Relaxed structures from a DFT study of the fcc Cu(111) / 7 atomic planes of Ta-terminated rock-salt TaN(111) / 3 atomic planes of bcc Ta(110) / fcc Cu(111) junction

They can include metastable forms and reference structures, such as a clean host or a free molecule. Learned potentials proposed many of the starting structures, and made any amorphous part.

The stack (Cu189N39Ta94), relaxed in r2SCAN under constraints:
322
Lattice="11.0638 0 0 -5.1997 9.7055 0 0 0 49" pbc="T T F"
Cu 9.764 0.324 6.5
Cu 5.414 0.835 6.5
Cu 1.064 1.346 6.5
Cu 7.778 1.856 6.5
Cu 3.428 2.367 6.5
Cu -0.921 2.878 6.5
Cu 5.793 3.389 6.5
Cu 1.443 3.9 6.5
Cu 8.157 4.41 6.5
Cu 3.807 4.921 6.5
Cu -0.543 5.432 6.5
Cu 6.171 5.943 6.5
Cu 1.821 6.454 6.5
Cu -2.528 6.964 6.5
Cu 4.186 7.475 6.5
Cu -0.164 7.986 6.5
Cu -4.514 8.497 6.5
Cu 2.2 9.008 6.5
Cu -2.15 9.519 6.5
Cu 8.284 0.463 8.548
Cu 3.934 0.974 8.548
Cu -0.416 1.485 8.548
Cu 6.298 1.996 8.548
Cu 1.948 2.507 8.548
Cu 8.662 3.018 8.548
Cu 4.313 3.528 8.548
Cu -0.037 4.039 8.548
Cu 6.677 4.55 8.548
Cu 2.327 5.061 8.548
Cu -2.023 5.572 8.548
Cu 4.691 6.082 8.548
Cu 0.341 6.593 8.548
Cu 7.055 7.104 8.548
Cu 2.706 7.615 8.548
Cu -1.644 8.126 8.548
Cu 5.07 8.636 8.548
Cu 0.72 9.147 8.548
Cu -3.63 9.658 8.548
Cu 7.194 3.157 10.548
Cu 5.206 4.699 10.547
Cu 0.1 0.1 10.587
Cu 6.829 0.585 10.614
Cu 2.449 1.096 10.57
Cu 9.195 1.628 10.571
Cu 4.84 2.119 10.571
Cu 0.486 2.637 10.579
Cu 2.842 3.657 10.555
Cu -1.501 4.182 10.586
Cu 0.836 5.194 10.602
Cu 7.582 5.705 10.561
Cu 3.203 6.232 10.607
Cu -1.119 6.75 10.616
Cu 5.579 7.239 10.584
Cu 1.237 7.765 10.635
Cu -3.122 8.263 10.564
Cu 3.617 8.763 10.62
Cu -0.739 9.311 10.626
Cu 7.754 1.841 12.574
Cu 3.357 2.192 12.562
Cu -0.93 2.823 12.621
Cu 5.725 3.325 12.559
Cu 1.431 3.769 12.601
Cu 8.071 4.302 12.612
Cu 3.769 4.784 12.563
Cu 6.135 5.834 12.597
Cu -2.671 6.869 12.604
Cu 6.417 8.434 12.607
Cu -2.297 9.378 12.616
Cu 9.693 0.304 12.652
Cu 5.445 0.808 12.738
Cu 0.989 1.249 12.672
Cu -0.694 5.35 12.7
Cu 1.688 6.293 12.666
Cu 4.153 7.296 12.724
Cu -0.264 7.957 12.693
Cu 2.227 8.894 12.707
Cu 4.481 2.688 14.622
Cu 3.897 0.4 14.668
Cu 8.011 0.826 14.73
Cu 2.052 2.263 14.745
Cu 6.851 2.966 14.681
Cu 9.141 3.521 14.735
Cu 0.327 4.204 14.694
Cu 2.653 4.764 14.667
Cu 5.164 4.984 14.683
Cu 7.846 5.553 14.722
Cu 0.134 6.589 14.731
Cu 2.621 7.225 14.71
Cu 6.189 7.215 14.694
Cu -2.009 7.786 14.739
Cu 0.832 9.005 14.712
Cu -0.482 1.541 14.774
Cu 4.461 8.801 14.757
Cu -3.868 9.494 14.765
Ta 5.713 1.356 16.633
Ta -1.44 5.232 16.728
Ta 4.48 6.623 16.691
Ta 6.632 4.423 16.832
Ta 1.584 5.932 16.845
Ta 2.476 8.854 16.804
Ta 2.696 0.659 16.903
Ta 8.663 2.168 16.929
Ta 0.57 2.892 16.863
Ta 3.66 3.735 16.851
Ta -3.478 7.414 16.904
Ta -0.457 8.17 16.867
Ta 5.551 9.609 16.941
N 8.972 0.323 18.003
N 4.024 1.931 17.978
N 6.85 2.576 18.01
N 1.855 4.119 18.043
N -0.169 6.335 18.023
N 5.737 7.757 17.987
N -0.945 3.58 18.14
N 5.024 5.009 18.137
N 7.985 5.699 18.119
N 1.094 1.302 18.19
N 2.953 7.213 18.158
N -2.08 8.708 18.208
N 0.867 9.48 18.179
Ta 8.287 3.855 19.149
Ta -0.744 1.672 19.273
Ta 5.235 3.16 19.31
Ta 3.225 5.367 19.283
Ta 1.147 7.605 19.272
Ta -3.925 9.122 19.259
Ta 7.507 1.021 19.437
Ta 4.391 0.41 19.485
Ta 2.439 2.561 19.462
Ta 0.36 4.819 19.493
Ta 6.389 6.365 19.48
Ta -1.679 6.939 19.468
Ta 4.353 8.514 19.461
N 2.528 0.65 20.479
N 0.568 2.903 20.545
N 6.653 4.458 20.5
N -1.524 5.055 20.482
N 2.489 8.86 20.52
N 4.516 6.649 20.555
N 5.847 1.602 20.741
N 8.794 2.371 20.727
N 1.777 6.143 20.743
N -0.348 8.329 20.7
N 10.885 0.144 20.757
N 3.824 3.927 20.789
N -3.294 7.647 20.768
Ta 9.027 0.493 21.84
Ta 3.991 2.008 21.84
Ta 1.955 4.252 21.829
Ta -0.118 6.412 21.816
Ta -3.06 5.746 21.88
Ta 5.922 7.951 21.869
Ta 1.219 1.408 21.997
Ta 7.117 2.966 22.025
Ta -0.914 3.674 21.984
Ta 5.173 5.155 22.006
Ta 3.067 7.399 22.039
Ta -1.983 8.992 22.002
Ta 1.089 9.568 22.054
N 1.163 7.695 23.047
N -0.577 1.799 23.143
N 5.257 3.299 23.103
N 3.299 5.56 23.1
N -1.673 7.084 23.144
N -3.754 9.252 23.168
N 4.572 0.475 23.25
N 7.546 1.237 23.253
N 2.495 2.688 23.265
N 8.515 4.089 23.302
N 0.45 4.878 23.263
N 6.511 6.427 23.309
N 4.451 8.692 23.265
Ta 6.807 4.589 24.433
Ta 2.703 9.154 24.44
Ta 10.961 0.1 24.538
Ta 2.836 0.927 24.525
Ta 5.843 1.77 24.48
Ta 0.797 3.121 24.531
Ta 3.735 3.995 24.504
Ta -1.241 5.323 24.52
Ta 1.712 6.222 24.499
Ta 4.777 6.908 24.451
Ta -3.243 7.566 24.548
Ta -0.315 8.412 24.494
Ta 8.928 2.318 24.56
Ta 0.436 1.377 26.934
Ta 7.475 2.3 26.93
Ta 2.934 2.529 26.929
Ta -1.153 3.68 26.941
Ta 5.237 4.05 26.913
Ta 1.329 4.852 26.898
Ta 7.673 5.55 26.899
Ta 3.678 6.352 26.923
Ta -0.919 6.799 26.894
Ta 6.077 7.863 26.907
Ta 1.455 8.105 26.915
Ta -2.54 9.124 26.911
Ta 3.845 9.686 26.904
Ta 5.133 0.691 26.958
Ta 7.1 0.346 29.311
Ta 1.552 0.358 29.348
Ta 9.48 1.773 29.322
Ta 0.868 3.117 29.296
Ta 6.378 3.125 29.348
Ta -2.287 4.535 29.333
Ta 3.3 4.48 29.292
Ta 0.169 5.867 29.313
Ta 5.687 5.926 29.268
Ta -2.958 7.305 29.261
Ta 2.595 7.273 29.32
Ta -0.514 8.635 29.281
Ta 4.986 8.712 29.326
Ta 3.987 1.699 29.374
Ta 1.121 7.95 31.548
Ta 5.433 0.984 31.643
Ta 0.126 1.069 31.626
Ta 7.813 2.419 31.624
Ta 2.527 2.458 31.636
Ta -0.824 3.832 31.591
Ta 4.91 3.851 31.599
Ta 1.636 5.201 31.563
Ta 7.298 5.239 31.577
Ta -1.332 6.594 31.567
Ta 4.083 6.592 31.552
Ta 6.5 7.967 31.568
Ta -2.155 9.309 31.621
Ta 3.566 9.363 31.576
Cu -2.14 5.035 33.799
Cu 0.203 6.065 33.755
Cu 2.53 7.103 33.751
Cu 4.853 8.15 33.795
Cu 6.564 3.99 33.869
Cu 2.302 4.48 33.936
Cu 4.615 5.518 33.895
Cu 6.887 6.602 33.893
Cu -1.909 7.672 33.906
Cu 0.379 8.711 33.905
Cu -3.861 9.212 33.875
Cu 3.737 0.57 33.968
Cu 10.301 0.92 34.015
Cu 6.188 1.595 34.041
Cu 1.673 1.915 34.013
Cu 8.625 2.575 34.046
Cu 4.145 2.946 33.953
Cu -0.055 3.519 34.001
Cu 2.717 9.679 33.959
Cu 7.413 5.212 35.94
Cu 3.067 5.743 35.937
Cu -1.288 6.24 35.906
Cu 5.405 6.75 35.944
Cu 1.059 7.259 35.888
Cu 3.405 8.263 35.92
Cu 6.582 0.087 36.031
Cu 2.263 0.585 36.023
Cu 4.65 1.633 36.047
Cu 0.256 2.107 36.045
Cu 7.047 2.691 36.049
Cu 2.652 3.133 36.015
Cu -1.635 3.729 36.023
Cu 5.04 4.173 35.978
Cu 0.725 4.741 35.973
Cu -3.314 7.765 35.975
Cu -0.965 8.783 36
Cu 5.76 9.266 35.978
Cu 8.939 1.095 36.052
Cu 1.181 3.312 38.037
Cu 7.916 3.839 38.047
Cu 3.554 4.335 38.023
Cu -0.775 4.861 38.033
Cu 5.927 5.354 38.015
Cu 1.585 5.873 38.015
Cu -2.766 6.369 38.01
Cu 3.94 6.881 38.014
Cu -0.404 7.385 38.008
Cu 6.297 7.892 38.03
Cu 1.95 8.398 38.018
Cu -2.409 8.909 38.048
Cu 4.303 9.415 38.037
Cu 5.147 0.228 38.061
Cu 0.799 0.734 38.051
Cu 7.506 1.255 38.065
Cu 3.164 1.767 38.055
Cu -1.191 2.284 38.055
Cu 5.537 2.805 38.052
Cu 3.689 0.378 40.073
Cu 10.403 0.889 40.073
Cu 6.053 1.399 40.073
Cu 1.704 1.91 40.073
Cu 8.418 2.421 40.073
Cu 4.068 2.932 40.073
Cu -0.282 3.443 40.073
Cu 6.432 3.953 40.073
Cu 2.082 4.464 40.073
Cu -2.268 4.975 40.073
Cu 4.446 5.486 40.073
Cu 0.096 5.997 40.073
Cu 6.81 6.507 40.073
Cu 2.461 7.018 40.073
Cu -1.889 7.529 40.073
Cu 4.825 8.04 40.073
Cu 0.475 8.551 40.073
Cu -3.875 9.062 40.073
Cu 2.839 9.572 40.073
Cu 6.559 0.006 42.121
Cu 2.209 0.517 42.121
Cu 8.923 1.028 42.121
Cu 4.573 1.539 42.121
Cu 0.224 2.05 42.121
Cu 6.938 2.561 42.121
Cu 2.588 3.071 42.121
Cu -1.762 3.582 42.121
Cu 4.952 4.093 42.121
Cu 0.602 4.604 42.121
Cu 7.316 5.115 42.121
Cu 2.966 5.625 42.121
Cu -1.383 6.136 42.121
Cu 5.331 6.647 42.121
Cu 0.981 7.158 42.121
Cu -3.369 7.669 42.121
Cu 3.345 8.179 42.121
Cu -1.005 8.69 42.121
Cu 5.709 9.201 42.121

The stack (Cu189N39Ta94), relaxed in r2SCAN under constraints:
322
Lattice="11.0638 0 0 -5.1997 9.7055 0 0 0 49" pbc="T T F"
Cu 9.764 0.324 6.5
Cu 5.414 0.835 6.5
Cu 1.064 1.346 6.5
Cu 7.778 1.856 6.5
Cu 3.428 2.367 6.5
Cu -0.921 2.878 6.5
Cu 5.793 3.389 6.5
Cu 1.443 3.9 6.5
Cu 8.157 4.41 6.5
Cu 3.807 4.921 6.5
Cu -0.543 5.432 6.5
Cu 6.171 5.943 6.5
Cu 1.821 6.454 6.5
Cu -2.528 6.964 6.5
Cu 4.186 7.475 6.5
Cu -0.164 7.986 6.5
Cu -4.514 8.497 6.5
Cu 2.2 9.008 6.5
Cu -2.15 9.519 6.5
Cu 8.284 0.463 8.548
Cu 3.934 0.974 8.548
Cu -0.416 1.485 8.548
Cu 6.298 1.996 8.548
Cu 1.948 2.507 8.548
Cu 8.662 3.018 8.548
Cu 4.313 3.528 8.548
Cu -0.037 4.039 8.548
Cu 6.677 4.55 8.548
Cu 2.327 5.061 8.548
Cu -2.023 5.572 8.548
Cu 4.691 6.082 8.548
Cu 0.341 6.593 8.548
Cu 7.055 7.104 8.548
Cu 2.706 7.615 8.548
Cu -1.644 8.126 8.548
Cu 5.07 8.636 8.548
Cu 0.72 9.147 8.548
Cu -3.63 9.658 8.548
Cu 2.84 3.668 10.548
Cu 0.851 5.21 10.547
Cu 0.107 0.118 10.627
Cu 6.81 0.61 10.587
Cu 2.476 1.097 10.615
Cu 9.159 1.607 10.57
Cu 4.842 2.139 10.571
Cu 0.486 2.63 10.572
Cu 7.196 3.147 10.579
Cu -1.512 4.167 10.555
Cu 5.209 4.692 10.585
Cu 7.547 5.704 10.6
Cu 3.227 6.216 10.561
Cu -1.152 6.743 10.608
Cu 5.591 7.26 10.613
Cu 1.224 7.75 10.584
Cu -3.117 8.276 10.635
Cu 3.588 8.772 10.564
Cu -0.738 9.274 10.621
Cu 9.606 0.183 12.614
Cu 3.399 2.355 12.575
Cu -1.003 2.702 12.563
Cu 5.777 3.335 12.622
Cu 1.367 3.837 12.558
Cu 8.137 4.281 12.602
Cu 3.714 4.814 12.611
Cu -0.591 5.293 12.563
Cu 1.777 6.345 12.599
Cu 4.038 7.377 12.602
Cu 2.061 8.941 12.606
Cu 5.335 0.812 12.651
Cu 1.087 1.322 12.741
Cu 7.693 1.76 12.672
Cu 6.013 5.86 12.694
Cu -2.674 6.805 12.665
Cu -0.208 7.805 12.728
Cu 6.439 8.468 12.69
Cu -2.134 9.406 12.71
Cu 0.113 3.21 14.622
Cu -0.479 0.922 14.667
Cu 3.63 1.333 14.728
Cu 8.746 2.782 14.746
Cu 2.485 3.479 14.682
Cu 4.775 4.035 14.734
Cu 7.025 4.718 14.693
Cu -1.715 5.285 14.666
Cu 0.793 5.503 14.683
Cu 3.469 6.065 14.722
Cu 6.815 7.101 14.73
Cu -1.759 7.74 14.711
Cu 1.812 7.732 14.696
Cu 4.674 8.306 14.738
Cu -3.548 9.515 14.712
Cu 8.017 0.305 14.764
Cu 6.206 2.051 14.772
Cu 0.081 9.313 14.758
Ta 1.331 1.868 16.632
Ta 5.244 5.745 16.727
Ta 0.097 7.135 16.692
Ta 2.248 4.933 16.832
Ta -2.801 6.444 16.846
Ta -1.907 9.367 16.806
Ta 6.369 0.413 16.941
Ta 9.377 1.169 16.901
Ta 4.28 2.679 16.925
Ta 7.247 3.401 16.861
Ta -0.725 4.246 16.852
Ta 3.205 7.926 16.905
Ta 6.223 8.683 16.864
N 4.59 0.835 18.003
N -0.36 2.441 17.976
N 2.464 3.087 18.01
N 8.531 4.629 18.041
N 6.505 6.851 18.027
N 1.358 8.267 17.991
N 5.733 4.089 18.138
N 0.641 5.521 18.138
N 3.598 6.204 18.116
N 1.681 0.285 18.176
N 7.773 1.813 18.189
N -1.429 7.724 18.158
N 4.6 9.218 18.209
Ta 3.902 4.363 19.148
Ta 5.931 2.181 19.275
Ta 0.848 3.67 19.311
Ta -1.16 5.876 19.282
Ta -3.237 8.116 19.266
Ta 2.755 9.635 19.258
Ta 3.121 1.53 19.434
Ta 0.003 0.92 19.484
Ta 9.117 3.073 19.459
Ta 7.037 5.33 19.491
Ta 2.008 6.871 19.485
Ta 4.985 7.442 19.473
Ta -0.032 9.022 19.461
N 9.207 1.166 20.483
N 7.248 3.413 20.544
N 2.269 4.962 20.504
N 5.156 5.552 20.481
N -1.9 9.372 20.516
N 0.13 7.158 20.556
N 1.457 2.111 20.737
N 4.407 2.876 20.728
N -2.614 6.654 20.741
N 6.325 8.837 20.693
N 6.496 0.653 20.757
N -0.567 4.437 20.789
N 3.38 8.169 20.771
Ta 4.638 0.998 21.843
Ta -0.4 2.519 21.839
Ta -2.436 4.765 21.828
Ta 6.552 6.926 21.813
Ta 3.623 6.262 21.871
Ta 1.532 8.46 21.868
Ta 1.894 0.373 22.048
Ta 7.892 1.917 21.998
Ta 2.726 3.462 22.024
Ta 5.767 4.183 21.986
Ta 0.786 5.663 22.004
Ta -1.326 7.911 22.034
Ta 4.693 9.501 22.004
N -3.232 8.209 23.045
N 6.093 2.305 23.141
N 0.867 3.808 23.105
N -1.086 6.076 23.1
N 4.997 7.6 23.144
N 8.119 0.06 23.168
N 0.177 0.989 23.252
N 3.154 1.732 23.261
N 9.166 3.199 23.261
N 4.124 4.595 23.291
N 7.123 5.399 23.259
N 2.126 6.933 23.301
N 0.065 9.186 23.269
Ta 2.416 5.09 24.427
Ta -1.681 9.646 24.439
Ta 6.568 0.609 24.542
Ta 9.501 1.443 24.527
Ta 1.453 2.275 24.478
Ta 7.463 3.638 24.524
Ta -0.663 4.504 24.499
Ta 5.426 5.839 24.513
Ta -2.678 6.738 24.494
Ta 0.395 7.398 24.458
Ta 3.424 8.078 24.549
Ta -4.715 8.926 24.493
Ta 4.533 2.82 24.556
Ta 4.603 0.536 26.914
Ta 7.073 1.91 26.928
Ta 3.041 2.859 26.921
Ta -1.5 3.072 26.929
Ta 5.482 4.221 26.925
Ta 0.801 4.618 26.897
Ta 7.964 5.396 26.896
Ta 3.237 6.108 26.886
Ta -0.765 6.931 26.922
Ta 5.71 7.331 26.892
Ta 1.64 8.421 26.917
Ta -2.995 8.664 26.918
Ta 4.092 9.658 26.918
Ta 0.695 1.249 26.967
Ta 2.641 0.902 29.317
Ta 5.031 2.319 29.301
Ta 7.487 3.65 29.266
Ta 1.917 3.676 29.324
Ta -1.148 5.023 29.271
Ta 4.329 5.084 29.308
Ta 6.791 6.411 29.312
Ta 1.235 6.476 29.261
Ta -1.866 7.82 29.335
Ta 3.655 7.847 29.267
Ta 6.092 9.178 29.295
Ta 8.148 0.874 29.366
Ta -0.478 2.228 29.376
Ta 0.512 9.245 29.35
Ta 0.415 4.376 31.55
Ta 2.855 5.765 31.539
Ta 4.257 0.23 31.62
Ta 0.973 1.579 31.636
Ta 6.652 1.609 31.633
Ta 3.407 3.022 31.577
Ta 9.056 2.973 31.594
Ta 5.87 4.376 31.566
Ta -2.761 5.72 31.58
Ta -0.373 7.103 31.587
Ta 5.311 7.118 31.555
Ta -3.333 8.504 31.573
Ta 2.01 8.465 31.614
Ta 9.618 0.125 31.655
Cu 4.169 4.992 33.743
Cu -0.549 2.957 33.838
Cu 1.825 3.962 33.767
Cu -0.417 5.503 33.843
Cu 6.487 6.057 33.777
Cu 1.864 6.57 33.821
Cu -2.275 7.148 33.839
Cu 4.203 7.601 33.834
Cu 8.093 1.937 33.927
Cu 6.088 3.365 33.943
Cu 8.388 4.416 33.894
Cu 0.073 8.227 33.924
Cu -4.475 8.597 33.887
Cu 5.636 0.903 33.982
Cu 3.756 2.374 34.02
Cu 2.484 9.269 34.024
Cu -2.039 9.586 33.962
Cu 10.099 0.554 34.122
Cu 1.411 1.467 34.13
Cu 0.251 4.169 35.911
Cu 6.928 4.663 35.943
Cu 2.601 5.193 35.864
Cu -1.794 5.679 35.939
Cu 4.944 6.196 35.869
Cu 0.553 6.696 35.943
Cu -3.773 7.2 35.922
Cu 4.16 1.032 36.042
Cu 6.562 2.08 36.019
Cu 2.246 2.675 36.041
Cu 8.95 3.126 35.975
Cu 4.586 3.664 35.97
Cu 2.905 7.706 35.964
Cu -1.412 8.217 35.988
Cu 5.262 8.702 36.006
Cu 0.965 9.249 36.039
Cu -3.432 9.703 36.044
Cu 8.552 0.593 36.078
Cu -0.12 1.648 36.093
Cu 2.692 1.216 38.048
Cu 5.067 2.249 38.034
Cu 7.445 3.274 38.024
Cu 3.109 3.805 38.034
Cu -1.243 4.295 38.01
Cu 5.464 4.807 38.012
Cu 1.123 5.312 37.995
Cu 7.822 5.813 38.013
Cu 3.479 6.322 37.993
Cu -0.882 6.825 38.024
Cu 5.832 7.33 38.013
Cu 1.475 7.841 38.038
Cu -2.875 8.346 38.04
Cu 0.324 0.181 38.058
Cu 7.051 0.707 38.064
Cu 9.426 1.75 38.067
Cu 0.742 2.789 38.059
Cu 3.83 8.86 38.051
Cu -0.515 9.376 38.056
Cu 9.935 0.335 40.071
Cu 5.585 0.846 40.071
Cu 1.235 1.356 40.071
Cu 7.949 1.867 40.071
Cu 3.599 2.378 40.071
Cu -0.751 2.889 40.071
Cu 5.963 3.4 40.071
Cu 1.614 3.911 40.071
Cu 8.328 4.421 40.071
Cu 3.978 4.932 40.071
Cu -0.372 5.443 40.071
Cu 6.342 5.954 40.071
Cu 1.992 6.465 40.071
Cu -2.358 6.975 40.071
Cu 4.356 7.486 40.071
Cu 0.007 7.997 40.071
Cu -4.343 8.508 40.071
Cu 2.371 9.019 40.071
Cu -1.979 9.53 40.071
Cu 8.455 0.474 42.119
Cu 4.105 0.985 42.119
Cu -0.245 1.496 42.119
Cu 6.469 2.007 42.119
Cu 2.119 2.518 42.119
Cu 8.833 3.028 42.119
Cu 4.484 3.539 42.119
Cu 0.134 4.05 42.119
Cu 6.848 4.561 42.119
Cu 2.498 5.072 42.119
Cu -1.852 5.583 42.119
Cu 4.862 6.093 42.119
Cu 0.512 6.604 42.119
Cu 7.226 7.115 42.119
Cu 2.876 7.626 42.119
Cu -1.473 8.137 42.119
Cu 5.241 8.647 42.119
Cu 0.891 9.158 42.119
Cu -3.459 9.669 42.119
